Relaxed structures from a DFT study of an O vacancy holding one H in amorphous Ga-Zn oxide (Ga:Zn = 1:2)

They can include metastable forms and reference structures, such as a clean host or a free molecule. Learned potentials proposed many of the starting structures, and made any amorphous part.

A periodic cell (Ga24HO83Zn48, charge +1), relaxed in r2SCAN:
156
Lattice="12.448 0 0 0 12.448 0 0 0 12.448" pbc="T T T"
O 6.465 0.05 0.069
Zn 12.265 10.525 0.096
Zn 8.945 2.723 0.165
Ga 9.01 5.788 0.236
Ga 8.324 12.279 0.201
Zn 6.468 4.336 0.273
Ga 11.767 4.365 0.298
O 10.823 5.926 0.252
Zn 9.334 9.012 0.289
O 11.381 12.239 0.288
Zn 4.789 7.27 0.46
Zn 11.901 7.441 0.736
O 3.011 12.37 0.75
O 2.954 7.606 0.804
Ga 2.487 1.679 0.911
O 10.775 2.945 0.948
Zn 12.076 1.46 1.037
O 7.129 2.662 0.971
O 5.755 9.019 1.062
Zn 5.595 1.365 1.24
O 4.055 2.607 1.168
O 6.111 6.014 1.2
O 0.771 4.721 1.289
Zn 7.197 7.675 1.382
Zn 2.123 10.785 1.5
O 8.943 12.074 1.881
O 8.747 5.228 2.011
O 8.691 8.61 2.057
O 0.235 10.76 2.151
Zn 10.779 11.586 2.279
O 1.307 1.951 2.362
O 12.287 7.843 2.546
Zn 2.717 6.906 2.63
Ga 4.965 9.385 2.702
Zn 10.115 4.138 2.808
O 3.303 10.155 2.829
Zn 7.391 2.52 2.928
Ga 1.09 4.021 2.924
Zn 7.011 5.415 2.92
O 6.308 0.878 3.033
Zn 4.274 3.544 2.954
O 2.831 4.853 3.092
O 4.515 7.647 3.201
Zn 7.543 11.796 3.158
H 11.256 0.594 3.312
O 9.207 2.559 3.367
Ga 12.316 9.465 3.409
O 6.201 10.483 3.486
O 6.078 3.846 3.624
O 10.551 10.056 3.685
O 11.78 4.548 3.78
Ga 9.166 8.584 3.777
Zn 11.87 6.494 3.915
Ga 1.965 1.528 4.107
O 7.17 6.883 4.179
Ga 10.076 1.264 4.253
O 3.782 2.043 4.34
Zn 3.244 11.221 4.313
O 1.569 6.837 4.357
O 10.134 7.215 4.584
Zn 5.421 0.888 4.72
O 1.342 3.159 4.663
O 1.68 12.297 4.667
Ga 5.465 7.295 4.756
O 8.933 12.357 4.815
Zn 2.729 5.402 4.984
O 0.633 9.546 5.118
O 8.31 9.403 5.19
Zn 8.516 6.199 5.446
Zn 6.479 10.239 5.382
Zn 9.79 10.725 5.41
Zn 12.111 3.462 5.534
Zn 6.559 3.587 5.535
O 4.626 5.874 5.533
O 4.578 11.763 5.548
O 10.752 2.085 5.752
O 8.252 4.359 5.793
Ga 1.136 7.892 5.822
O 5.266 8.795 5.756
O 6.688 1.61 6.071
Zn 0.852 11.312 6.142
Zn 3.46 2.789 6.159
O 12.206 6.904 6.527
Zn 10.59 7.911 6.502
Zn 8.175 0.449 6.562
O 2.693 4.536 6.745
Zn 9.487 3.367 6.833
Zn 3.897 9.267 6.963
O 7.325 11.103 7.014
O 5.198 3.577 7.06
O 8.793 7.267 7.075
O 2.462 7.949 7.076
O 10.277 9.804 7.055
Ga 3.622 12.234 7.054
O 2.748 1.376 7.237
Ga 4.409 5.226 7.221
Zn 8.242 9.154 7.32
O 2.477 10.782 7.252
O 11.936 12.123 7.313
O 12.407 3.04 7.436
Ga 11.415 1.467 7.733
O 9.438 1.455 7.848
Zn 5.967 1.979 7.882
O 10.2 4.761 7.95
Zn 1.533 3.853 8.111
Zn 11.827 5.828 8.179
O 4.978 0.275 8.28
Ga 11.228 10.72 8.346
O 5 9.825 8.449
Ga 6.113 11.241 8.406
Ga 9.177 6.181 8.548
O 4.153 6.273 8.659
Ga 2.486 7.104 8.68
O 1.206 5.794 9.013
Zn 2.972 1.205 9.202
O 10.671 7.069 9.235
O 0.003 9.665 9.197
Zn 1.797 10.345 9.165
O 7.577 5.876 9.35
O 7.889 9.067 9.295
Zn 8.577 1.163 9.528
O 6.955 2.266 9.535
O 11.763 1.435 9.684
O 2.156 2.913 9.693
O 10.088 11.34 9.694
O 7.242 11.947 9.726
O 2.654 8.459 9.983
O 2.24 12.015 9.967
Zn 7.241 4.131 10.055
Zn 4.609 9.08 10.148
Ga 8.464 10.562 10.11
Zn 11.617 8.255 10.332
Zn 7.287 7.505 10.39
Ga 0.572 2.469 10.524
Zn 4.635 5.842 10.502
Zn 6.024 0.913 10.713
Zn 10.889 0.253 10.927
O 4.136 1.311 10.95
Ga 1.278 5.487 10.914
O 5.503 4.208 11.037
O 12.4 4.185 10.998
O 5.4 7.55 11.017
Zn 3.768 3.286 11.234
O 4.618 10.688 11.232
O 2.984 5.11 11.327
Ga 3.346 11.978 11.412
O 9.079 1.058 11.467
O 0.641 7.164 11.502
O 8.402 4.359 11.693
Ga 2.075 8.325 11.82
O 8.242 10.499 11.959
O 8.301 7.399 12.1
O 11.14 9.005 12.122
O 1.075 1.834 12.173
O 1.656 10.064 12.164
Zn 6.081 10.551 12.434

A periodic cell (Ga24HO83Zn48, charge +1), relaxed in HSE06:
156
Lattice="12.448 0 0 0 12.448 0 0 0 12.448" pbc="T T T"
O 6.464 0.052 0.059
Zn 12.267 10.515 0.111
Zn 8.942 2.727 0.159
Ga 9.011 5.786 0.245
Ga 8.316 12.278 0.195
Zn 6.467 4.344 0.267
Ga 11.771 4.365 0.297
O 10.82 5.918 0.273
Zn 9.322 9.009 0.28
O 11.39 12.238 0.295
Zn 4.801 7.287 0.457
Zn 11.894 7.441 0.738
O 3.001 12.372 0.732
O 2.96 7.592 0.797
Ga 2.483 1.674 0.915
O 10.777 2.949 0.937
Zn 12.078 1.465 1.037
O 7.123 2.664 0.962
O 5.763 9.025 1.073
Zn 5.597 1.364 1.237
O 4.047 2.595 1.175
O 6.112 6.018 1.205
O 0.775 4.703 1.285
Zn 7.202 7.679 1.387
Zn 2.134 10.777 1.488
O 8.938 12.061 1.867
O 8.739 5.224 2.011
O 8.71 8.593 2.058
O 0.244 10.758 2.154
Zn 10.777 11.584 2.279
O 1.311 1.945 2.365
O 12.288 7.849 2.548
Zn 2.729 6.895 2.628
Ga 4.972 9.394 2.708
Zn 10.112 4.129 2.8
O 3.328 10.185 2.819
Zn 7.383 2.519 2.914
Ga 1.085 4.021 2.922
Zn 7.001 5.41 2.921
O 6.303 0.875 3.03
Zn 4.266 3.536 2.96
O 2.821 4.85 3.099
O 4.508 7.664 3.21
Zn 7.543 11.805 3.154
H 11.261 0.604 3.314
O 9.201 2.55 3.349
Ga 12.327 9.468 3.408
O 6.22 10.473 3.489
O 6.075 3.837 3.627
O 10.563 10.056 3.684
O 11.782 4.549 3.767
Ga 9.195 8.587 3.768
Zn 11.874 6.493 3.911
Ga 1.964 1.532 4.104
Ga 10.066 1.27 4.249
O 7.145 6.863 4.191
O 3.773 2.042 4.346
Zn 3.23 11.232 4.313
O 1.561 6.842 4.368
O 10.139 7.214 4.58
Zn 5.421 0.889 4.72
O 1.336 3.157 4.653
O 1.673 12.309 4.67
Ga 5.45 7.289 4.759
O 8.938 12.358 4.814
Zn 2.712 5.403 4.99
O 0.639 9.551 5.114
O 8.331 9.384 5.184
Zn 6.5 10.203 5.378
Zn 9.785 10.721 5.402
Zn 12.113 3.433 5.526
Zn 6.569 3.589 5.539
O 4.601 5.88 5.537
Zn 8.501 6.213 5.454
O 4.57 11.768 5.542
O 10.733 2.094 5.742
O 8.253 4.369 5.808
Ga 1.139 7.904 5.826
O 5.269 8.785 5.761
O 6.69 1.611 6.072
Zn 0.86 11.325 6.149
Zn 3.463 2.78 6.168
O 12.207 6.937 6.541
Zn 10.584 7.923 6.482
Zn 8.176 0.451 6.554
O 2.686 4.52 6.745
Zn 9.499 3.381 6.837
Zn 3.906 9.258 6.973
O 7.336 11.094 7.007
O 5.196 3.58 7.056
O 8.805 7.268 7.083
O 2.457 7.957 7.084
O 10.278 9.815 7.056
Ga 3.636 12.227 7.055
O 2.764 1.364 7.243
Ga 4.395 5.217 7.213
Zn 8.261 9.154 7.337
O 2.483 10.788 7.255
O 11.936 12.127 7.325
O 12.402 3.016 7.432
Ga 11.411 1.462 7.754
O 9.446 1.452 7.851
Zn 5.964 1.981 7.878
O 10.214 4.771 7.957
Zn 1.517 3.849 8.111
Zn 11.823 5.868 8.187
O 4.992 0.266 8.27
Ga 11.224 10.726 8.349
Ga 6.124 11.237 8.392
O 5.01 9.828 8.452
Ga 9.186 6.181 8.551
O 4.143 6.265 8.645
Ga 2.485 7.1 8.679
O 1.204 5.796 9.012
Zn 2.946 1.201 9.203
O 12.443 9.677 9.2
Zn 1.79 10.349 9.164
O 7.591 5.878 9.348
O 10.661 7.072 9.26
O 7.892 9.075 9.305
Zn 8.575 1.169 9.527
O 6.959 2.27 9.527
O 11.762 1.437 9.7
O 2.14 2.908 9.693
O 10.089 11.336 9.699
O 7.245 11.947 9.713
O 2.654 8.445 9.988
O 2.242 12.01 9.976
Zn 7.24 4.138 10.06
Zn 4.601 9.083 10.146
Ga 8.463 10.571 10.109
Zn 11.619 8.264 10.339
Zn 7.29 7.501 10.391
Ga 0.565 2.473 10.535
Zn 4.63 5.848 10.488
Zn 6.026 0.913 10.698
Zn 10.885 0.248 10.937
O 4.139 1.313 10.938
Ga 1.275 5.488 10.908
O 5.502 4.217 11.032
O 12.402 4.189 11.001
O 5.4 7.551 11.011
Zn 3.768 3.293 11.214
O 4.612 10.686 11.237
O 2.979 5.113 11.305
Ga 3.36 11.99 11.405
O 9.076 1.054 11.469
O 0.643 7.157 11.505
O 8.399 4.366 11.698
Ga 2.076 8.31 11.822
O 8.238 10.503 11.952
O 8.3 7.39 12.106
O 11.135 9.003 12.133
O 1.077 1.849 12.179
O 1.649 10.039 12.172
Zn 6.08 10.55 12.426

A periodic cell (Ga24HO83Zn48, net moment 1 μB), relaxed in r2SCAN:
156
Lattice="12.448 0 0 0 12.448 0 0 0 12.448" pbc="T T T"
Zn 12.256 10.378 0.084
O 11.174 11.939 0.195
Ga 8.261 12.174 0.177
O 6.41 12.39 0.158
Zn 6.544 4.426 0.303
Zn 9.36 8.981 0.3
Zn 8.948 2.59 0.422
Ga 11.912 4.033 0.423
Zn 4.801 7.262 0.383
O 10.89 2.555 0.54
Ga 9.215 5.673 0.535
O 6.762 2.52 0.613
O 11.067 5.644 0.667
O 3.299 0.111 0.767
Zn 11.968 7.354 0.762
O 2.987 7.611 0.832
Zn 12.035 1.08 0.95
Ga 2.238 1.817 1.011
O 5.77 8.966 1.05
O 3.849 2.718 1.155
O 6.088 6.045 1.231
Zn 5.094 0.969 1.333
O 1.004 3.608 1.374
Zn 7.238 7.665 1.379
Zn 2.098 11.092 1.469
O 8.855 11.938 1.87
O 8.657 8.702 2.076
O 1.131 0.879 2.19
O 0.203 10.743 2.156
Zn 10.696 11.481 2.225
O 8.747 5.33 2.307
O 8.936 2.408 2.589
Zn 7.021 2.461 2.595
O 12.332 7.83 2.586
Ga 4.929 9.418 2.637
Zn 2.705 7.113 2.689
O 3.34 10.344 2.733
Zn 4.225 3.578 2.949
O 6.152 0.778 2.984
Zn 6.904 5.558 2.99
Ga 1.148 4.098 3.104
Zn 7.433 11.748 3.111
O 2.796 4.945 3.17
O 4.479 7.752 3.292
Ga 12.308 9.471 3.425
O 6.093 3.901 3.545
O 6.155 10.428 3.529
Zn 9.415 4.072 3.636
Ga 9.888 1.238 3.694
O 10.538 10.062 3.706
Ga 9.094 8.674 3.803
O 12.041 4.727 3.897
Ga 0.87 0.898 3.991
Zn 11.805 6.591 4.027
O 4 2.123 4.209
O 7.105 7.034 4.223
Zn 3.514 11.46 4.18
H 11.852 0.496 4.439
O 1.216 2.7 4.411
O 1.717 7.039 4.397
O 10.077 7.317 4.606
O 8.908 12.419 4.695
Zn 5.5 1.085 4.8
O 10.283 2.643 4.91
Ga 5.417 7.426 4.856
Zn 2.803 5.6 5.031
O 1.986 12.305 4.982
O 8.28 9.502 5.239
O 0.558 9.603 5.159
Zn 12.021 3.365 5.346
O 8.373 4.446 5.373
Zn 6.415 10.355 5.447
Zn 9.783 10.814 5.404
Zn 6.552 3.713 5.494
Zn 8.456 6.357 5.457
Zn 2.883 2.583 5.599
O 4.652 5.924 5.574
O 4.702 11.873 5.6
Ga 1.167 7.999 5.854
O 5.28 8.869 5.919
O 6.796 1.772 6.103
Zn 0.924 11.25 6.231
O 12.204 6.949 6.396
Zn 8.202 0.506 6.454
Zn 10.59 7.983 6.502
O 2.696 4.375 6.586
Zn 9.508 3.411 6.658
O 7.329 11.221 7.031
Ga 3.557 12.4 6.966
O 8.792 7.304 7.097
O 2.44 8.087 7.144
Zn 3.899 9.412 7.079
O 10.283 9.849 7.05
O 12.311 2.778 7.155
Ga 4.37 5.104 7.204
O 2.746 1.572 7.251
O 5.674 3.89 7.258
Zn 8.207 9.209 7.331
O 2.534 10.89 7.375
O 11.981 12.085 7.379
O 9.524 1.512 7.702
Zn 1.594 3.324 7.823
O 10.257 4.799 7.763
Ga 11.425 1.348 7.906
Zn 6.002 2.133 7.942
Zn 11.934 5.832 8.039
O 4.948 0.457 8.217
Ga 11.255 10.675 8.385
Ga 6.09 11.441 8.424
Ga 9.292 6.206 8.52
O 5.085 9.946 8.515
O 4.088 6.232 8.6
Ga 2.492 7.159 8.702
O 1.198 5.879 8.995
O 10.809 7.078 9.13
Zn 3.253 1.36 9.26
O 8.012 8.973 9.314
O 0.076 9.699 9.269
Zn 1.851 10.489 9.311
Zn 8.548 1.073 9.427
O 7.812 5.858 9.477
O 7.096 2.339 9.594
O 2.084 2.909 9.604
O 10.078 11.368 9.647
O 11.713 1.463 9.747
O 7.31 11.944 9.709
O 2.721 8.476 10.037
O 2.428 12.156 9.993
Zn 4.69 9.087 10.149
Ga 8.464 10.539 10.064
Zn 7.438 4.153 10.174
Zn 11.736 8.185 10.329
Zn 4.691 5.82 10.386
Zn 7.439 7.458 10.505
Ga 0.628 2.405 10.569
Ga 1.35 5.45 10.822
Zn 10.765 0.293 10.957
O 4.331 1.483 10.985
O 5.615 4.279 11.037
O 5.5 7.523 10.975
O 0.091 4.137 11.115
Zn 6.287 1.578 11.271
O 3.052 5.137 11.34
O 4.535 10.613 11.322
Ga 3.573 12.159 11.409
O 8.948 1.006 11.48
O 0.717 7.122 11.542
Zn 3.923 3.387 11.627
Ga 2.117 8.364 11.854
O 8.233 10.399 11.915
O 8.489 4.309 11.978
O 1.091 1.476 12.052
O 11.155 8.828 12.133
O 8.478 7.24 12.233
O 1.655 10.09 12.216
Zn 6.084 10.483 12.382

A periodic cell (Ga24HO83Zn48, net moment 1 μB), relaxed in HSE06:
156
Lattice="12.448 0 0 0 12.448 0 0 0 12.448" pbc="T T T"
Zn 12.261 10.373 0.103
O 11.194 11.947 0.204
Ga 8.255 12.176 0.173
O 6.41 12.392 0.152
Zn 6.547 4.438 0.298
Zn 9.35 8.978 0.285
Zn 8.947 2.599 0.415
Ga 11.905 4.05 0.418
Zn 4.817 7.282 0.39
O 10.884 2.576 0.533
Ga 9.204 5.679 0.536
O 6.756 2.526 0.61
O 11.05 5.652 0.663
O 3.293 0.102 0.758
Zn 11.958 7.355 0.768
O 2.994 7.599 0.829
Zn 12.036 1.108 0.933
Ga 2.241 1.792 1
O 5.782 8.974 1.068
O 3.835 2.71 1.155
O 6.09 6.051 1.24
Zn 5.094 0.968 1.325
O 0.988 3.634 1.366
Zn 7.246 7.667 1.394
Zn 2.13 11.042 1.451
O 8.855 11.935 1.856
O 8.686 8.683 2.076
O 1.114 0.91 2.182
O 0.228 10.744 2.159
Zn 10.703 11.489 2.223
O 8.73 5.325 2.299
O 8.931 2.408 2.593
Zn 7.017 2.457 2.586
O 12.336 7.841 2.588
Zn 2.725 7.093 2.694
Ga 4.948 9.424 2.657
O 3.377 10.365 2.736
O 6.147 0.777 2.98
Zn 4.213 3.563 2.959
Zn 6.889 5.544 2.996
Ga 1.139 4.092 3.095
Zn 7.439 11.763 3.104
O 2.786 4.935 3.177
O 4.477 7.766 3.306
Ga 12.328 9.479 3.423
O 6.183 10.424 3.534
O 6.086 3.885 3.55
Zn 9.397 4.072 3.637
Ga 9.881 1.249 3.699
O 10.559 10.07 3.701
Ga 9.137 8.685 3.792
O 12.056 4.733 3.906
Ga 0.853 0.898 3.972
Zn 11.825 6.596 4.027
O 3.993 2.106 4.21
O 7.078 7.007 4.237
Zn 3.497 11.483 4.187
H 11.841 0.491 4.445
O 1.207 2.693 4.398
O 1.714 7.042 4.404
O 10.087 7.317 4.597
O 8.918 12.423 4.697
Zn 5.497 1.078 4.799
O 10.28 2.644 4.909
Ga 5.403 7.415 4.867
Zn 2.781 5.588 5.036
O 1.961 12.312 4.966
O 8.307 9.486 5.229
O 0.568 9.606 5.158
Zn 12.023 3.35 5.335
O 8.378 4.455 5.377
Zn 6.436 10.325 5.445
Zn 9.789 10.813 5.396
Zn 6.563 3.712 5.5
Zn 8.454 6.373 5.451
Zn 2.863 2.552 5.592
O 4.621 5.931 5.583
O 4.695 11.874 5.606
Ga 1.175 8.008 5.857
O 5.286 8.86 5.922
O 6.793 1.771 6.102
Zn 0.929 11.263 6.231
Zn 8.199 0.509 6.448
O 12.212 6.974 6.409
Zn 10.589 7.99 6.484
O 2.689 4.351 6.58
Zn 9.518 3.423 6.66
O 7.336 11.213 7.022
Ga 3.579 12.39 6.987
O 12.3 2.762 7.15
O 8.807 7.302 7.098
Zn 3.908 9.407 7.083
O 10.288 9.854 7.051
Ga 4.354 5.09 7.197
O 2.44 8.093 7.152
O 2.755 1.554 7.254
O 5.663 3.889 7.251
Zn 8.228 9.205 7.338
O 2.538 10.895 7.373
O 11.977 12.084 7.389
O 9.521 1.509 7.706
Zn 1.588 3.291 7.809
O 10.264 4.803 7.771
Ga 11.416 1.343 7.911
Zn 6.003 2.138 7.94
Zn 11.93 5.861 8.047
O 4.96 0.453 8.224
Ga 11.254 10.675 8.387
Ga 6.102 11.438 8.412
Ga 9.3 6.207 8.521
O 5.087 9.954 8.518
O 4.075 6.213 8.592
Ga 2.494 7.156 8.699
O 1.194 5.895 9.002
O 10.801 7.076 9.155
Zn 3.227 1.356 9.273
O 8.012 8.983 9.318
O 0.073 9.704 9.27
Zn 1.845 10.492 9.302
Zn 8.545 1.086 9.434
O 7.818 5.861 9.468
O 7.096 2.349 9.593
O 2.059 2.902 9.596
O 11.702 1.464 9.75
O 10.086 11.353 9.656
O 7.322 11.945 9.69
O 2.725 8.458 10.042
O 2.438 12.144 10.002
Zn 4.68 9.09 10.147
Ga 8.466 10.546 10.062
Zn 7.432 4.165 10.178
Zn 11.74 8.19 10.338
Zn 4.677 5.822 10.382
Zn 7.434 7.456 10.496
Ga 0.607 2.419 10.567
Ga 1.343 5.452 10.818
Zn 10.765 0.278 10.961
O 4.327 1.482 10.987
O 5.61 4.286 11.041
O 5.494 7.523 10.973
O 0.081 4.148 11.111
Zn 6.282 1.594 11.268
O 3.04 5.134 11.327
O 4.544 10.611 11.327
Ga 3.592 12.158 11.404
O 8.95 1.001 11.482
Zn 3.922 3.396 11.642
O 0.717 7.116 11.55
Ga 2.12 8.341 11.855
O 8.23 10.405 11.908
O 1.092 1.498 12.043
O 8.481 4.318 11.979
O 11.155 8.832 12.142
O 8.467 7.24 12.234
O 1.654 10.06 12.218
Zn 6.091 10.481 12.383

A periodic cell (Ga24HO83Zn48, charge -1), relaxed in r2SCAN:
156
Lattice="12.448 0 0 0 12.448 0 0 0 12.448" pbc="T T T"
Zn 6.087 10.465 0.032
Zn 8.891 2.695 0.109
O 6.46 12.435 0.102
Zn 9.31 8.951 0.223
Ga 8.326 12.181 0.187
Zn 6.448 4.351 0.317
Ga 8.971 5.77 0.37
O 10.793 5.898 0.373
Ga 11.701 4.312 0.53
Zn 4.779 7.302 0.524
O 10.749 2.781 0.585
Zn 11.918 7.412 0.725
O 3.04 12.287 0.686
Zn 11.872 1.238 0.847
O 2.925 7.659 0.846
Ga 2.429 1.522 0.968
O 7.108 2.649 1.004
O 4.018 2.485 1.111
O 5.713 9 1.206
Zn 5.634 1.301 1.292
O 6.024 6.012 1.272
Zn 2.205 10.691 1.455
Zn 7.169 7.672 1.696
O 8.973 11.95 1.841
O 0.307 4.763 1.962
O 8.755 8.665 2.029
O 0.333 10.609 2.009
O 8.633 5.265 2.143
Zn 10.857 11.553 2.072
H 11.572 0.582 2.325
O 1.304 1.885 2.4
O 0.112 7.788 2.517
Zn 2.436 7.307 2.695
Ga 4.91 9.595 2.8
Zn 7.561 2.425 2.927
O 3.418 10.627 2.896
Zn 4.352 3.175 3.029
Ga 1.36 3.696 2.964
Zn 6.824 5.316 2.97
O 6.418 0.838 3.074
O 2.975 4.528 3.175
Zn 7.695 11.809 3.242
O 9.373 2.506 3.391
O 4.229 7.939 3.389
Ga 12.417 9.457 3.376
Zn 9.682 4.41 3.521
O 6.344 10.466 3.505
O 10.699 10.176 3.625
O 6.13 3.677 3.671
Zn 11.972 6.333 3.726
Ga 9.321 8.818 3.697
O 6.984 7.022 3.945
Ga 0.345 1.196 4.018
Zn 3.307 12.16 4.037
O 3.876 1.695 4.272
Ga 10.378 1.403 4.448
O 1.597 6.703 4.401
O 11.27 4.782 4.521
O 10.214 7.397 4.473
O 1.085 2.942 4.691
O 1.471 12.361 4.656
Zn 5.624 0.92 4.845
Ga 5.356 7.39 4.756
O 9.137 12.446 4.819
Zn 2.893 5.35 4.92
O 0.649 9.451 5.105
O 8.407 9.514 5.132
O 8.342 4.656 5.231
Zn 8.434 6.597 5.219
Zn 6.492 10.29 5.396
Zn 9.928 10.812 5.42
O 4.687 5.873 5.524
O 4.638 11.76 5.527
Zn 6.706 3.64 5.563
Zn 2.734 2.414 5.68
Zn 12.091 3.659 5.8
Ga 1.157 7.82 5.834
O 5.45 8.753 5.936
O 6.88 1.674 6.13
O 10.512 2.312 6.106
Zn 0.913 11.258 6.122
Zn 10.643 7.929 6.386
Zn 9.566 3.943 6.474
Zn 8.341 0.459 6.59
O 2.869 4.252 6.628
O 12.248 6.973 6.696
Zn 3.923 9.304 6.905
O 8.808 7.319 7
O 2.547 7.89 7.022
O 10.333 9.8 7.016
O 7.364 11.091 7.023
Ga 3.668 12.22 7.011
Ga 4.504 5.066 7.176
O 2.515 10.753 7.22
O 2.73 1.318 7.251
O 5.825 3.865 7.304
Zn 8.277 9.213 7.293
O 12.006 12.131 7.328
O 0.053 3.043 7.564
Ga 11.358 1.502 7.786
Zn 5.988 2.034 7.886
O 9.547 0.925 8.038
O 10.136 4.848 7.991
Zn 1.718 3.779 8.122
O 5.025 0.329 8.225
Zn 11.815 5.854 8.258
Ga 11.263 10.725 8.317
Ga 6.117 11.27 8.379
O 4.945 9.902 8.46
O 4.1 6.081 8.637
Ga 9.132 6.308 8.551
Ga 2.521 7.037 8.625
O 1.232 5.721 9.008
Zn 1.842 10.321 9.107
Zn 2.978 1.205 9.198
O 0.054 9.646 9.155
O 10.641 7.074 9.307
O 7.865 8.971 9.281
O 7.571 5.904 9.37
Zn 8.509 1.114 9.551
O 6.961 2.252 9.602
O 11.744 1.498 9.717
O 10.121 11.085 9.738
O 2.162 2.892 9.793
O 7.21 11.878 9.754
O 2.69 8.377 9.935
O 2.296 11.973 9.919
Zn 7.214 4.146 10.049
Zn 4.641 9.048 10.113
Ga 8.43 10.479 10.086
Zn 11.623 8.305 10.303
Zn 4.606 5.792 10.505
Zn 7.262 7.463 10.496
Ga 0.557 2.469 10.62
Zn 10.802 0.201 10.747
Zn 6.054 0.888 10.766
O 4.167 1.258 10.911
Ga 1.317 5.462 10.911
O 5.347 7.513 11.045
O 5.496 4.183 11.075
O 0.069 4.176 11.271
O 4.633 10.597 11.271
Zn 3.799 3.222 11.376
O 2.995 5.091 11.434
Ga 3.396 11.931 11.363
O 9.014 0.984 11.462
O 0.669 7.129 11.5
O 8.322 4.399 11.762
Ga 2.116 8.277 11.764
O 8.173 10.408 11.934
O 11.141 8.903 12.123
O 1.736 10.022 12.076
O 1.036 1.68 12.204
O 8.22 7.354 12.214
Zn 12.344 10.429 12.373
O 11.273 11.965 12.44

A periodic cell (Ga24HO83Zn48, charge -1), relaxed in HSE06:
156
Lattice="12.448 0 0 0 12.448 0 0 0 12.448" pbc="T T T"
Zn 6.085 10.469 0.024
Zn 8.895 2.696 0.103
O 6.461 12.439 0.091
Zn 9.301 8.947 0.223
Ga 8.32 12.181 0.178
Zn 6.454 4.357 0.313
Ga 8.974 5.767 0.377
O 10.791 5.885 0.379
Ga 11.706 4.305 0.516
Zn 4.789 7.313 0.522
O 10.751 2.782 0.582
Zn 11.916 7.397 0.732
O 3.022 12.292 0.67
Zn 11.879 1.243 0.847
O 2.928 7.638 0.841
Ga 2.428 1.523 0.967
O 7.111 2.652 1
O 4.015 2.478 1.114
O 5.718 9.009 1.21
Zn 5.644 1.304 1.287
O 6.028 6.015 1.275
Zn 2.207 10.696 1.452
Zn 7.17 7.673 1.688
O 8.967 11.936 1.824
O 0.333 4.737 1.923
O 8.765 8.644 2.032
O 0.338 10.607 2.019
O 8.633 5.264 2.144
Zn 10.854 11.551 2.065
H 11.57 0.583 2.335
O 1.304 1.874 2.398
O 0.101 7.79 2.528
Zn 2.45 7.297 2.697
Ga 4.92 9.603 2.805
Zn 7.552 2.434 2.921
O 3.44 10.642 2.876
Zn 4.345 3.176 3.036
Ga 1.358 3.686 2.953
Zn 6.828 5.324 2.974
O 6.418 0.841 3.071
O 2.963 4.523 3.183
Zn 7.696 11.818 3.232
O 9.366 2.497 3.391
O 4.234 7.951 3.389
Ga 12.415 9.456 3.378
Zn 9.68 4.397 3.525
O 6.352 10.468 3.511
O 10.697 10.165 3.621
O 6.128 3.684 3.67
Ga 9.327 8.808 3.694
Zn 11.961 6.359 3.771
Ga 0.352 1.192 4.015
O 6.974 7.016 3.965
Zn 3.307 12.152 4.048
O 3.88 1.697 4.277
Ga 10.374 1.404 4.447
O 1.6 6.72 4.41
O 11.281 4.772 4.506
O 10.21 7.394 4.481
O 1.092 2.933 4.678
O 1.474 12.365 4.662
Zn 5.622 0.919 4.843
Ga 5.345 7.388 4.758
O 9.143 12.443 4.821
Zn 2.875 5.346 4.925
O 0.647 9.457 5.104
O 8.418 9.493 5.13
O 8.346 4.655 5.242
Zn 8.426 6.597 5.235
Zn 6.511 10.258 5.396
Zn 9.923 10.801 5.408
O 4.663 5.885 5.529
O 4.633 11.766 5.533
Zn 6.707 3.643 5.561
Zn 2.732 2.405 5.681
Zn 12.09 3.623 5.776
Ga 1.161 7.836 5.839
O 5.438 8.749 5.93
O 6.88 1.677 6.127
O 10.507 2.31 6.103
Zn 0.92 11.268 6.129
Zn 10.635 7.939 6.389
Zn 9.568 3.939 6.485
Zn 8.345 0.465 6.584
O 2.86 4.249 6.628
O 12.246 6.987 6.682
Zn 3.925 9.304 6.918
O 8.812 7.317 7.011
O 2.534 7.906 7.04
O 10.33 9.809 7.02
O 7.371 11.085 7.02
Ga 3.677 12.221 7.019
Ga 4.491 5.064 7.168
O 2.521 10.764 7.231
O 2.744 1.316 7.256
O 5.806 3.866 7.289
Zn 8.29 9.212 7.311
O 12.005 12.13 7.338
O 0.048 3.027 7.552
Ga 11.358 1.498 7.791
Zn 5.994 2.04 7.88
O 9.547 0.94 8.036
O 10.144 4.856 7.989
Zn 1.702 3.778 8.119
O 5.036 0.324 8.221
Zn 11.815 5.878 8.251
Ga 11.255 10.73 8.32
Ga 6.124 11.268 8.367
O 4.961 9.899 8.46
O 4.09 6.077 8.626
Ga 9.142 6.306 8.554
Ga 2.52 7.036 8.628
O 1.229 5.729 9.006
Zn 1.826 10.335 9.109
Zn 2.954 1.205 9.203
O 0.042 9.658 9.165
O 10.641 7.084 9.305
O 7.873 8.979 9.291
O 7.587 5.903 9.372
Zn 8.51 1.115 9.551
O 6.966 2.256 9.594
O 11.746 1.497 9.721
O 10.112 11.098 9.731
O 7.211 11.877 9.744
O 2.149 2.893 9.788
O 2.691 8.362 9.947
O 2.295 11.973 9.931
Zn 7.217 4.15 10.059
Zn 4.629 9.054 10.115
Ga 8.428 10.488 10.086
Zn 11.626 8.303 10.314
Zn 4.6 5.796 10.494
Zn 7.264 7.459 10.495
Ga 0.55 2.475 10.621
Zn 6.051 0.886 10.745
Zn 10.808 0.196 10.755
O 4.167 1.262 10.904
Ga 1.311 5.46 10.903
O 5.348 7.515 11.04
O 5.496 4.193 11.075
O 0.06 4.182 11.254
O 4.63 10.604 11.27
Zn 3.801 3.229 11.372
O 2.988 5.092 11.414
Ga 3.405 11.943 11.36
O 9.016 0.977 11.46
O 0.671 7.121 11.504
O 8.325 4.402 11.768
Ga 2.114 8.263 11.771
O 8.173 10.411 11.928
O 11.138 8.894 12.134
O 1.731 9.998 12.088
O 1.042 1.712 12.209
O 8.223 7.345 12.215
Zn 12.342 10.413 12.394
O 11.297 11.968 12.443
